Sc2CuSnN4 (P-6m2)

Sc2CuSnN4 was derived from Sc2CuSiN4 (P-6m2; itself a randomly generated crystal) by replacing Si by Sn.

Method
The geometry is from PBEsol (Quantum ESPRESSO, 60 Ry cutoff) under symmetry constraints. Values from the machine-learned potential PET-OMAD-S and PBE (VASP) follow a separate relaxation.

Computing times, on virtual CPUs of a shared server
Method | k-points | One run
PBEsol (Quantum ESPRESSO) | 13×13×4 | 1.8 min on 6 CPUs
PBE (VASP) | 13×13×4 | not given
LAK (VASP) | 13×13×4 | not given
PET-OMAD-S | n/a | under 1 s on 1 CPU
One run is the wall time to compute the 8-atom cell from scratch, at fixed geometry with those k-points, plus any analysis of its bands, orbitals and charges, which differs between methods.

A machine-learned potential finds that this structure, once disturbed, distorts and gains at least 25 meV per atom. The density of states is a broadened average over interpolated bands, and can be 20% or more from the value at the Fermi level itself.

Properties
Formation energy (eV/atom): PBEsol gives −0.601, PET-OMAD-S gives −0.610, PBE gives −0.486
Volume per atom (Å³): PBEsol gives 13.11, PET-OMAD-S gives 13.09, PBE gives 13.62
Density of states at E_F (states/eV per atom): PBEsol gives 0.42, PBE gives 0.44

It has no band gap in PBEsol, and the states at the Fermi level are mainly N p and Cu d.

Stability
At 0 K, PET-OMAD-S finds it unstable, with imaginary vibration at the zone centre (down to 163i cm⁻¹).

Structure
{"space_group": "P-6m2 (No. 187)", "abc_angstrom": [3.517, 3.517, 9.791], "angles": [90, 90, 120], "sites": [["N", "1a", 0, 0, 0], ["N", "2i", 0.6667, 0.3333, 0.2354], ["N", "1d", 0.3333, 0.6667, 0.5], ["Sn", "1e", 0.6667, 0.3333, 0], ["Sc", "2h", 0.3333, 0.6667, 0.2853], ["Cu", "1f", 0.6667, 0.3333, 0.5]]}